Relaxed structures from a DFT study of interstitial F next to interstitial F in Si (Fd-3m)

They can include metastable forms, forms that only their symmetry keeps from distorting, and reference structures, such as a clean host or a free molecule. Many lattices were held, and may come from another functional. Learned potentials proposed many of the starting structures, and made any amorphous part.

A supercell with the defect (2 F and 216 Si atoms), relaxed in r2SCAN:
218
Lattice="16.3327 0 0 0 0 16.3327 0 -16.3327 0" pbc="T T T"
Si 0.629 -15.633 0.713
Si 6.076 -15.649 0.748
Si 11.57 -15.649 0.676
Si 8.824 -12.967 0.658
Si 3.389 -12.923 0.694
Si 14.271 -12.909 0.685
Si 0.679 -10.199 0.683
Si 6.121 -10.21 0.676
Si 11.544 -10.209 0.675
Si 3.407 -7.472 0.676
Si 8.83 -7.469 0.672
Si 14.279 -7.495 0.682
Si 0.658 -4.777 0.69
Si 11.566 -4.764 0.677
Si 6.108 -4.702 0.655
Si 8.856 -2.026 0.665
Si 14.283 -2.044 0.685
Si 3.143 -2.021 0.94
Si 10.199 -14.297 2.034
Si 2.033 -11.558 2.05
Si 7.478 -11.586 2.025
Si 12.909 -11.555 2.043
Si 4.762 -8.842 2.035
Si 10.189 -8.838 2.031
Si 15.647 -8.845 2.045
Si 2.038 -6.125 2.046
Si 7.464 -6.087 2.018
Si 12.922 -6.128 2.04
Si 10.204 -3.397 2.035
Si 12.925 -0.678 2.041
Si 4.732 -14.27 2.088
Si 15.616 -14.264 2.059
Si 4.716 -3.384 2.071
Si 15.635 -3.406 2.053
Si 7.471 -0.696 2.05
Si 1.866 -0.62 2.216
Si 8.84 -15.657 3.398
Si 14.271 -15.648 3.414
Si 0.67 -12.92 3.412
Si 6.114 -12.915 3.421
Si 11.556 -12.929 3.397
Si 3.4 -10.199 3.404
Si 8.836 -10.216 3.384
Si 14.284 -10.206 3.404
Si 0.677 -7.487 3.406
Si 6.121 -7.472 3.386
Si 11.56 -7.491 3.396
Si 3.393 -4.777 3.425
Si 8.839 -4.758 3.394
Si 14.28 -4.772 3.404
Si 6.106 -2.045 3.42
Si 11.565 -2.042 3.4
Si 3.37 -15.633 3.454
Si 0.584 -2.056 3.499
Si 7.48 -8.846 4.739
Si 2.024 -14.264 4.799
Si 7.483 -14.29 4.76
Si 12.916 -14.282 4.764
Si 4.757 -11.554 4.773
Si 10.201 -11.564 4.755
Si 15.645 -11.562 4.771
Si 2.038 -8.845 4.769
Si 12.926 -8.844 4.762
Si 4.758 -6.138 4.773
Si 10.202 -6.126 4.75
Si 15.65 -6.124 4.765
Si 2.03 -3.406 4.781
Si 7.481 -3.406 4.765
Si 12.927 -3.403 4.761
Si 4.753 -0.675 4.778
Si 10.205 -0.681 4.76
Si 15.6 -0.668 4.816
Si 11.566 -15.652 6.121
Si 0.669 -15.647 6.144
Si 6.122 -15.647 6.127
Si 3.398 -12.909 6.144
Si 8.845 -12.926 6.117
Si 14.288 -12.931 6.128
Si 0.679 -10.206 6.132
Si 6.125 -10.197 6.119
Si 11.568 -10.211 6.121
Si 3.401 -7.495 6.137
Si 8.848 -7.5 6.104
Si 14.291 -7.487 6.125
Si 0.679 -4.772 6.136
Si 6.124 -4.773 6.124
Si 11.57 -4.773 6.111
Si 3.398 -2.044 6.133
Si 8.847 -2.044 6.119
Si 14.274 -2.049 6.141
Si 4.765 -14.282 7.487
Si 10.21 -14.283 7.474
Si 15.651 -14.282 7.499
Si 2.04 -11.555 7.506
Si 7.488 -11.559 7.473
Si 12.931 -11.568 7.485
Si 4.764 -8.857 7.492
Si 10.21 -8.848 7.478
Si 15.653 -8.844 7.49
Si 2.043 -6.128 7.494
Si 7.49 -6.146 7.466
Si 12.933 -6.124 7.483
Si 4.766 -3.408 7.483
Si 10.22 -3.407 7.466
Si 15.655 -3.403 7.489
Si 2.042 -0.678 7.491
Si 7.49 -0.678 7.477
Si 12.947 -0.673 7.469
Si 14.295 -15.652 8.85
Si 3.408 -15.649 8.846
Si 8.858 -15.649 8.829
Si 6.13 -12.917 8.837
Si 11.571 -12.93 8.845
Si 8.851 -10.21 8.842
Si 14.295 -10.211 8.848
Si 6.132 -7.501 8.838
Si 11.577 -7.493 8.839
Si 3.406 -4.764 8.85
Si 8.864 -4.791 8.811
Si 14.305 -4.773 8.846
Si 11.621 -2.054 8.794
Si 6.135 -2.047 8.832
Si 0.686 -12.929 8.86
Si 3.408 -10.209 8.871
Si 0.687 -7.491 8.856
Si 0.683 -2.041 8.85
Si 10.305 -0.667 10.111
Si 2.049 -14.296 10.216
Si 7.495 -14.278 10.185
Si 12.941 -14.283 10.206
Si 4.767 -11.583 10.224
Si 10.212 -11.568 10.204
Si 15.661 -11.564 10.214
Si 7.489 -8.856 10.206
Si 2.052 -8.838 10.226
Si 12.937 -8.848 10.206
Si 4.774 -6.139 10.19
Si 10.218 -6.135 10.198
Si 15.666 -6.126 10.213
Si 2.048 -3.397 10.212
Si 7.518 -3.422 10.156
Si 12.95 -3.407 10.196
Si 4.783 -0.677 10.191
Si 15.656 -0.681 10.21
Si 9.022 -2.102 11.394
Si 6.173 -15.671 11.539
Si 6.157 -4.785 11.522
Si 0.685 -15.657 11.575
Si 11.586 -15.649 11.558
Si 3.425 -12.967 11.592
Si 8.851 -12.93 11.565
Si 14.299 -12.926 11.571
Si 0.699 -10.216 11.579
Si 6.126 -10.213 11.575
Si 11.574 -10.21 11.565
Si 3.411 -7.469 11.585
Si 8.855 -7.497 11.561
Si 14.312 -7.499 11.568
Si 0.689 -4.758 11.577
Si 11.605 -4.791 11.552
Si 3.418 -2.026 11.56
Si 14.296 -2.044 11.569
Si 7.745 -0.701 12.67
Si 10.23 -14.278 12.921
Si 15.655 -14.29 12.933
Si 2.058 -11.586 12.938
Si 7.481 -11.583 12.934
Si 12.943 -11.559 12.928
Si 10.209 -8.856 12.927
Si 4.768 -8.844 12.934
Si 15.677 -8.846 12.936
Si 7.5 -6.132 12.916
Si 12.95 -6.146 12.925
Si 4.812 -3.406 12.862
Si 10.259 -3.422 12.898
Si 15.651 -3.406 12.935
Si 2.033 -0.696 12.945
Si 12.938 -0.678 12.925
Si 4.78 -14.353 12.955
Si 2.065 -6.087 12.952
Si 6.447 -2.115 13.968
Si 8.876 -15.671 14.243
Si 3.335 -15.649 14.339
Si 14.289 -15.647 14.293
Si 6.12 -12.956 14.295
Si 0.663 -12.916 14.301
Si 11.579 -12.917 14.285
Si 3.407 -10.21 14.295
Si 8.841 -10.213 14.289
Si 14.297 -10.198 14.291
Si 0.697 -7.472 14.294
Si 6.126 -7.475 14.29
Si 11.578 -7.501 14.284
Si 8.894 -4.785 14.259
Si 14.292 -4.773 14.292
Si 3.428 -4.702 14.308
Si 0.664 -2.045 14.31
Si 11.583 -2.047 14.281
F 5.946 -0.53 14.466
F 4.942 -2.192 15.477
Si 7.46 -14.353 15.636
Si 10.192 -11.583 15.649
Si 7.482 -8.844 15.648
Si 4.768 -6.099 15.647
Si 10.226 -6.139 15.642
Si 7.554 -3.406 15.604
Si 12.933 -3.408 15.65
Si 10.225 -0.677 15.633
Si 1.995 -14.27 15.684
Si 12.929 -14.282 15.651
Si 4.763 -11.58 15.653
Si 15.643 -11.554 15.659
Si 12.924 -8.857 15.652
Si 2.048 -8.842 15.654
Si 15.643 -6.138 15.658
Si 2.012 -3.383 15.7
Si 15.638 -0.675 15.662
Si 4.441 -0.607 15.975
